Relaxed point defects in BiNiVO5 (P-1)

Each is one defect in a periodic cell, named by the atoms that it adds and removes. Nearby atoms may have rearranged, and its site needn't be the most stable one. Unless it was free, the lattice is the bulk crystal's, which may come from another functional.

One Ni vacancy (Bi12Ni11O60V12, net moment 2.8 μB), relaxed in r2SCAN+U:
95
Lattice="-7.8986 4.0045 6.0035 1.8895 10.7308 6.0591 5.8439 16.2075 -6.0626" pbc="T T T"
O 4.173 14.486 -4.419
O 5.318 17.039 -3.809
O 6.415 19.999 -3.84
V 3.512 13.067 -3.672
O 3.259 9.7 -2.852
O 2.554 16.364 -2.739
O 3.623 19.348 -2.287
Ni 0.883 13.262 -1.554
O 4.612 22.143 -1.641
Ni 1.629 6.523 -1.514
O 1.533 11.252 -1.291
O 0.918 17.991 -1.287
O 2.525 13.622 -0.324
Bi 3.092 18.592 -0.319
O 1.946 20.378 -0.321
Bi -0.42 8.426 0.224
Bi 4.135 15.134 0.232
Bi -1.084 15.159 0.237
Bi 3.494 21.935 0.218
Bi 0.326 1.682 0.315
O 0.604 6.568 0.312
O -0.1 13.291 0.28
O -0.713 20.024 0.263
O 4.459 20.098 0.588
O 0.365 22.392 1.195
O 5.533 22.492 1.239
O 1.598 8.94 1.3
O 0.924 15.652 1.256
Ni 1.502 13.654 1.499
Ni 0.877 20.353 1.494
Ni 5.401 27.153 1.525
O -2.34 5.017 1.601
O -3.094 11.734 1.615
O 2.202 11.716 1.622
O 1.547 18.42 1.599
O -1.232 7.654 2.204
O -2.029 14.298 2.24
O 3.297 14.304 2.246
V 0.127 23.789 2.228
V -3.714 10.295 2.348
O 2.563 21.044 2.337
V -3.016 3.583 2.362
V 1.544 10.306 2.396
V 0.873 17.033 2.356
O -0.054 10.585 2.745
O -0.745 17.28 2.693
O 3.779 24.007 2.721
O 1.198 6.837 3.349
O -4.008 6.943 3.27
O 0.496 13.636 3.266
O -0.121 20.344 3.297
V -1.739 20.552 3.638
V -0.406 7.207 3.666
V -1.098 13.886 3.659
V 3.517 20.633 3.661
V 2.843 27.375 3.683
O -2.826 9.898 3.773
O -3.529 16.608 3.756
O 1.724 16.624 3.799
O 0.81 23.472 3.827
O -1.728 12.477 4.431
O -2.431 19.122 4.351
O 2.913 19.211 4.442
O 2.155 25.958 4.434
Ni -5.533 3.796 4.502
Ni -1.023 10.556 4.53
Ni -1.709 17.234 4.486
O -5.693 8.51 4.755
O -0.402 8.586 4.763
O -1.147 15.229 4.768
O -1.87 21.777 4.829
O -4.671 10.908 5.721
O -0.116 17.632 5.724
Bi 0.052 22.546 5.713
Bi -3.645 9.056 5.773
O 0.587 10.925 5.762
Bi -4.336 15.788 5.761
Bi -0.462 29.276 5.757
Bi 0.915 15.776 5.852
O -0.904 24.423 5.911
Bi -3.083 12.413 6.339
O -2.746 17.286 6.33
O -2.052 10.565 6.363
O -1.049 12.945 7.313
O -1.738 19.686 7.279
Ni -1.833 24.439 7.528
O -4.955 9.007 7.628
Ni -5.703 10.92 7.573
Ni -1.139 17.675 7.554
O -3.886 11.588 8.312
O -2.747 14.57 8.738
O -3.431 21.256 8.762
V -3.725 17.898 9.686
O -5.479 13.885 9.829
O -4.348 16.47 10.438
